Relaxed structures: Pnnm FeP2(101) on Pm-3m SrTiO3(110)

2 cells of FeP2(101) on 3 of SrTiO3(110), with [10-1] along [1-10]; the film is strained by +4.1% and −1.7% in the plane and −0.3% along its normal. The learned potential PET-MAD placed the film on the substrate, for up to three pairs of terminations. DFT then relaxed up to 6 Å on each side of the interface, with the rest of the substrate held and the rest of the film rigid, and the same atoms of each slab alone.

The interface (40 Fe, 63 O, 80 P, 21 Sr and 21 Ti atoms), relaxed in r2SCAN+rVV10:
225
Lattice="0 5.5182 0 -11.7059 0 0 0 0 56" pbc="T T F"
O -9.752 4.438 6.943
O -5.85 4.438 6.943
O -1.948 4.438 6.943
O -11.704 2.602 7.849
O -7.802 2.602 7.849
O -3.9 2.602 7.849
Sr -11.704 0.075 8.026
Sr -7.802 0.075 8.026
Sr -3.901 0.075 8.026
Ti -9.754 3.034 7.972
Ti -5.852 3.034 7.972
Ti -1.95 3.034 7.972
O -9.754 1.203 9.262
O -5.852 1.203 9.262
O -1.95 1.203 9.262
O -9.755 3.964 9.522
O -5.854 3.964 9.522
O -1.952 3.964 9.522
Ti -9.753 0.065 10.749
Ti -5.851 0.065 10.749
Ti -1.949 0.065 10.749
Sr -11.705 2.793 10.796
Sr -7.803 2.793 10.796
Sr -3.901 2.793 10.796
O -7.804 5.502 10.757
O -3.902 5.502 10.757
O 0 5.502 10.757
O -9.755 1.38 12.142
O -5.853 1.38 12.142
O -1.951 1.38 12.142
O -9.755 4.139 12.142
O -5.853 4.139 12.142
O -1.951 4.139 12.142
Sr -7.804 0 13.522
Sr -3.902 0 13.522
Sr 0 0 13.522
Ti -9.755 2.759 13.522
O -7.804 2.759 13.522
Ti -5.853 2.759 13.522
O -3.902 2.759 13.522
Ti -1.951 2.759 13.522
O 0 2.759 13.522
O -9.755 1.38 14.901
O -5.853 1.38 14.901
O -1.951 1.38 14.901
O -9.755 4.139 14.901
O -5.853 4.139 14.901
O -1.951 4.139 14.901
Ti -9.755 0 16.281
O -7.804 0 16.281
Ti -5.853 0 16.281
O -3.902 0 16.281
Ti -1.951 0 16.281
O 0 0 16.281
Sr -7.804 2.759 16.281
Sr -3.902 2.759 16.281
Sr 0 2.759 16.281
O -9.755 1.38 17.66
O -5.853 1.38 17.66
O -1.951 1.38 17.66
O -9.755 4.139 17.66
O -5.853 4.139 17.66
O -1.951 4.139 17.66
Sr -7.804 0 19.04
Sr -3.902 0 19.04
Sr 0 0 19.04
Ti -9.755 2.759 19.04
O -7.804 2.759 19.04
Ti -5.853 2.759 19.04
O -3.902 2.759 19.04
Ti -1.951 2.759 19.04
O 0 2.759 19.04
O -9.75 4.159 20.41
O -5.865 4.206 20.369
O -1.959 4.159 20.384
O -9.741 1.408 20.517
O -5.872 1.442 20.532
O -1.951 1.404 20.469
Sr -3.862 2.771 21.736
Ti -1.939 0.036 21.784
Sr -7.832 2.743 21.783
Sr -0.001 2.738 21.757
O -11.695 5.508 21.786
Ti -9.762 5.481 21.805
Ti -5.873 5.513 21.78
O -3.912 5.502 21.817
O -7.82 5.465 21.854
O -5.845 3.912 23.012
O -1.869 3.962 23.04
O -9.834 3.939 23.128
O -1.925 1.186 23.29
O -5.929 1.135 23.412
O -9.77 1.172 23.408
Sr -3.865 0.026 24.429
O -3.894 2.574 24.403
Ti -5.813 2.779 24.43
Ti -9.744 2.702 24.547
O -7.805 2.752 24.535
Ti -1.956 2.912 24.52
Sr -0.072 5.509 24.526
O -0.075 2.501 24.74
Sr -7.809 5.446 24.651
O -5.639 4.348 25.593
O -10.015 4.264 25.746
O -2.125 4.291 25.659
P -9.393 1.43 27.081
P -5.032 4.107 27.143
P -3.625 1.343 27.346
P -10.615 4.145 27.308
Fe -2.778 4.824 27.496
Fe -11.49 2.143 27.664
Fe -5.609 2.079 27.724
Fe -8.646 4.911 27.767
P -0.586 0.094 27.863
P -7.837 2.841 27.902
P -6.479 0.082 27.961
P -1.96 2.791 27.99
P -3.553 0.003 29.541
P -9.373 0.012 29.632
P -10.751 2.746 29.6
P -4.912 2.77 29.616
Fe -11.56 0.686 29.944
Fe -5.689 0.691 30.003
Fe -8.585 3.441 29.993
Fe -2.753 3.492 29.959
P -7.824 1.424 30.403
P -2.004 1.418 30.366
P -6.461 4.183 30.394
P -0.597 4.173 30.388
P -10.772 1.449 31.946
P -9.368 4.211 31.943
P -4.914 1.452 31.954
P -3.521 4.215 31.956
Fe -8.603 2.168 32.357
Fe -2.75 2.168 32.357
Fe -11.534 4.924 32.36
Fe -5.681 4.924 32.36
P -7.84 0.117 32.759
P -1.987 0.117 32.759
P -6.448 2.88 32.758
P -0.595 2.88 32.758
P -10.769 0.171 34.326
P -4.916 0.171 34.326
P -9.371 2.932 34.322
P -3.518 2.932 34.322
Fe -8.603 0.882 34.724
Fe -2.75 0.882 34.724
Fe -11.534 3.638 34.727
Fe -5.681 3.638 34.727
P -6.448 1.594 35.125
P -0.595 1.594 35.125
P -7.84 4.349 35.125
P -1.987 4.349 35.125
P -9.371 1.646 36.689
P -3.518 1.646 36.689
P -10.769 4.403 36.693
P -4.916 4.403 36.693
Fe -11.534 2.353 37.093
Fe -5.681 2.353 37.093
Fe -8.603 5.115 37.091
Fe -2.75 5.115 37.091
P -6.448 0.308 37.492
P -0.595 0.308 37.492
P -7.84 3.063 37.492
P -1.987 3.063 37.492
P -9.371 0.361 39.056
P -3.518 0.361 39.056
P -10.769 3.117 39.06
P -4.916 3.117 39.06
Fe -11.534 1.067 39.46
Fe -5.681 1.067 39.46
Fe -8.603 3.829 39.457
Fe -2.75 3.829 39.457
P -7.84 1.778 39.859
P -1.987 1.778 39.859
P -6.448 4.541 39.859
P -0.595 4.541 39.859
P -10.769 1.832 41.426
P -4.916 1.832 41.426
P -9.371 4.593 41.422
P -3.518 4.593 41.422
Fe -8.603 2.543 41.824
Fe -2.75 2.543 41.824
Fe -11.534 5.299 41.827
Fe -5.681 5.299 41.827
P -7.84 0.492 42.226
P -1.987 0.492 42.226
P -6.448 3.255 42.225
P -0.595 3.255 42.225
P -10.769 0.546 43.793
P -4.916 0.546 43.793
P -9.371 3.307 43.789
P -3.518 3.307 43.789
Fe -8.603 1.258 44.191
Fe -2.75 1.258 44.191
Fe -11.534 4.013 44.194
Fe -5.681 4.013 44.194
P -6.448 1.97 44.592
P -0.595 1.97 44.592
P -7.84 4.724 44.592
P -1.987 4.724 44.592
P -9.391 2.006 46.147
P -3.538 2.006 46.147
P -10.746 4.765 46.149
P -4.893 4.765 46.149
Fe -11.523 2.736 46.536
Fe -5.67 2.736 46.536
Fe -8.615 5.499 46.533
Fe -2.762 5.499 46.533
P -6.444 0.673 46.923
P -0.591 0.673 46.923
P -7.843 3.434 46.923
P -1.99 3.434 46.923
P -9.398 0.637 48.687
P -3.545 0.637 48.687
P -10.738 3.394 48.689
P -4.885 3.394 48.689
Fe -11.599 1.359 48.82
Fe -5.746 1.359 48.82
Fe -8.536 4.12 48.822
Fe -2.683 4.12 48.822
P -7.782 2.123 49.164
P -1.929 2.123 49.164
P -6.501 4.88 49.169
P -0.648 4.88 49.169

The strained slab of Pnnm FeP2(101) alone (40 Fe and 80 P atoms), relaxed in r2SCAN+rVV10:
120
Lattice="0 5.5182 0 -11.7059 0 0 0 0 35.84" pbc="T T F"
P -9.515 1.306 6.973
P -3.663 1.306 6.973
P -10.788 4.066 6.974
P -4.935 4.066 6.974
Fe -11.531 2.067 7.323
Fe -5.678 2.067 7.323
Fe -8.772 4.826 7.323
Fe -2.919 4.826 7.323
P -6.543 0.031 7.517
P -0.69 0.031 7.517
P -7.907 2.789 7.517
P -2.054 2.789 7.517
P -10.83 2.731 9.249
P -4.977 2.731 9.249
P -9.473 5.49 9.249
P -3.62 5.49 9.249
Fe -11.629 0.66 9.623
Fe -5.776 0.66 9.623
Fe -8.674 3.419 9.622
Fe -2.821 3.419 9.622
P -7.916 1.386 10.033
P -2.063 1.386 10.033
P -6.534 4.146 10.033
P -0.681 4.146 10.033
P -10.855 1.414 11.596
P -5.002 1.414 11.596
P -9.45 4.173 11.595
P -3.596 4.173 11.595
Fe -8.685 2.131 12.003
Fe -2.833 2.131 12.003
Fe -11.616 4.886 12.006
Fe -5.763 4.886 12.006
P -7.922 0.079 12.405
P -2.07 0.079 12.405
P -6.53 2.843 12.405
P -0.677 2.843 12.405
P -10.851 0.133 13.972
P -4.998 0.133 13.972
P -9.453 2.895 13.968
P -3.6 2.895 13.968
Fe -8.685 0.845 14.37
Fe -2.833 0.845 14.37
Fe -11.616 3.601 14.373
Fe -5.763 3.601 14.373
P -6.53 1.557 14.771
P -0.677 1.557 14.771
P -7.922 4.312 14.771
P -2.07 4.312 14.771
P -9.453 1.609 16.335
P -3.6 1.609 16.335
P -10.851 4.366 16.339
P -4.998 4.366 16.339
Fe -11.616 2.315 16.739
Fe -5.763 2.315 16.739
Fe -8.685 5.078 16.737
Fe -2.833 5.078 16.737
P -6.53 0.271 17.138
P -0.677 0.271 17.138
P -7.922 3.026 17.138
P -2.07 3.026 17.138
P -9.453 0.323 18.702
P -3.6 0.323 18.702
P -10.851 3.08 18.706
P -4.998 3.08 18.706
Fe -11.616 1.029 19.106
Fe -5.763 1.029 19.106
Fe -8.685 3.792 19.103
Fe -2.833 3.792 19.103
P -7.922 1.74 19.505
P -2.07 1.74 19.505
P -6.53 4.504 19.505
P -0.677 4.504 19.505
P -10.851 1.794 21.073
P -4.998 1.794 21.073
P -9.453 4.556 21.069
P -3.6 4.556 21.069
Fe -8.685 2.506 21.47
Fe -2.833 2.506 21.47
Fe -11.616 5.262 21.473
Fe -5.763 5.262 21.473
P -7.922 0.454 21.872
P -2.07 0.454 21.872
P -6.53 3.218 21.871
P -0.677 3.218 21.871
P -10.851 0.508 23.439
P -4.998 0.508 23.439
P -9.453 3.27 23.435
P -3.6 3.27 23.435
Fe -8.685 1.22 23.837
Fe -2.833 1.22 23.837
Fe -11.616 3.976 23.84
Fe -5.763 3.976 23.84
P -6.53 1.932 24.238
P -0.677 1.932 24.238
P -7.922 4.687 24.238
P -2.07 4.687 24.238
P -9.473 1.969 25.793
P -3.62 1.969 25.793
P -10.829 4.727 25.795
P -4.976 4.727 25.795
Fe -11.605 2.699 26.182
Fe -5.752 2.699 26.182
Fe -8.697 5.461 26.18
Fe -2.844 5.461 26.18
P -6.526 0.635 26.57
P -0.673 0.635 26.57
P -7.925 3.397 26.569
P -2.072 3.397 26.569
P -9.48 0.599 28.333
P -3.628 0.599 28.333
P -10.82 3.357 28.335
P -4.967 3.357 28.335
Fe -11.682 1.322 28.467
Fe -5.829 1.322 28.467
Fe -8.618 4.083 28.468
Fe -2.765 4.083 28.468
P -7.865 2.086 28.81
P -2.012 2.086 28.81
P -6.583 4.842 28.815
P -0.73 4.842 28.815
